Relaxed crystal structures

B2CS (I-42d), relaxed in r2SCAN:
{"group": "I-42d", "cell": {"a": 4.149, "c": 8.201}, "sites": [["B", "8d", 0.1853, 0.25, 0.125], ["C", "4a", 0, 0, 0], ["S", "4b", 0, 0, 0.5]]}

Au2TeS (Cm), relaxed in r2SCAN:
{"group": "Cm", "cell": {"a": 8.868, "b": 3.751, "c": 6.445, "beta": 104.69}, "sites": [["Au", "2a", 0, 0, 0], ["Au", "2a", 0.5003, 0, 0.5331], ["Te", "2a", 0.6597, 0, 0.2497], ["S", "2a", 0.3625, 0, 0.7948]]}

Ga2SiS (I-42d), relaxed in r2SCAN:
{"group": "I-42d", "cell": {"a": 5.536, "c": 11.236}, "sites": [["Ga", "8d", 0.2392, 0.25, 0.125], ["Si", "4a", 0, 0, 0], ["S", "4b", 0, 0, 0.5]]}

BaSe2S (P-421m), relaxed in r2SCAN:
{"group": "P-42_1m", "cell": {"a": 7.199, "c": 4.349}, "sites": [["Ba", "2a", 0, 0, 0], ["Se", "4e", 0.1863, 0.6863, 0.4757], ["S", "2c", 0, 0.5, 0.2009]]}

BaSe2S (P21), relaxed in r2SCAN:
{"group": "P2_1", "cell": {"a": 7.244, "b": 7.229, "c": 4.207, "beta": 89.9}, "sites": [["Ba", "2a", 0.7362, 0, 0.0006], ["Se", "2a", 0.7449, 0.4877, 0.1796], ["Se", "2a", 0.9367, 0.6853, 0.4876], ["S", "2a", 0.5605, 0.3098, 0.4765]]}
